Relaxed crystal structures

Tm5In3 (P63/mcm), relaxed in r2SCAN:
{"group": "P6_3/mcm", "cell": {"a": 8.886, "c": 6.447}, "sites": [["Tm", "4d", "1/3", "2/3", 0], ["Tm", "6g", 0.2375, 0, 0.25], ["In", "6g", 0.5988, 0, 0.25]]}

Li2B3C3 (P63/mcm), relaxed in r2SCAN:
{"group": "P6_3/mcm", "cell": {"a": 4.688, "c": 7.138}, "sites": [["Li", "4d", "1/3", "2/3", 0], ["B", "6g", 0.3297, 0, 0.25], ["C", "6g", 0.6631, 0, 0.25]]}

Li2B3C3 (P63/mcm), relaxed in PBEsol:
{"group": "P6_3/mcm", "cell": {"a": 4.686, "c": 7.071}, "sites": [["Li", "4d", "1/3", "2/3", 0], ["B", "6g", 0.3296, 0, 0.25], ["C", "6g", 0.6629, 0, 0.25]]}

Mg2B3C3 (P63/mcm), relaxed in r2SCAN:
{"group": "P6_3/mcm", "cell": {"a": 4.822, "c": 7.071}, "sites": [["Mg", "4d", "1/3", "2/3", 0], ["B", "6g", 0.3248, 0, 0.25], ["C", "6g", 0.6627, 0, 0.25]]}

MgB2C (Cmcm), relaxed in r2SCAN:
{"group": "Cmcm", "cell": {"a": 8.612, "b": 4.926, "c": 7.15}, "sites": [["Mg", "8e", 0.3378, 0, 0], ["B", "4c", 0, 0.3115, 0.25], ["B", "8g", 0.1698, 0.8386, 0.25], ["B", "4c", 0, 0.6622, 0.25], ["C", "8g", 0.1684, 0.1659, 0.25]]}

Sc2Be3C3 (P63/mcm), relaxed in r2SCAN:
{"group": "P6_3/mcm", "cell": {"a": 5.569, "c": 6.238}, "sites": [["Sc", "4d", "1/3", "2/3", 0], ["Be", "6g", 0.2549, 0, 0.25], ["C", "6g", 0.6469, 0, 0.25]]}

Sc2B3C3 (P63/mcm), relaxed in r2SCAN:
{"group": "P6_3/mcm", "cell": {"a": 4.885, "c": 7.315}, "sites": [["Sc", "4d", "1/3", "2/3", 0], ["B", "6g", 0.3242, 0, 0.25], ["C", "6g", 0.662, 0, 0.25]]}

Mg5Hg3 (P63/mcm), relaxed in r2SCAN:
{"group": "P6_3/mcm", "cell": {"a": 8.239, "c": 5.861}, "sites": [["Mg", "4d", "1/3", "2/3", 0], ["Mg", "6g", 0.2586, 0, 0.25], ["Hg", "6g", 0.6151, 0, 0.25]]}
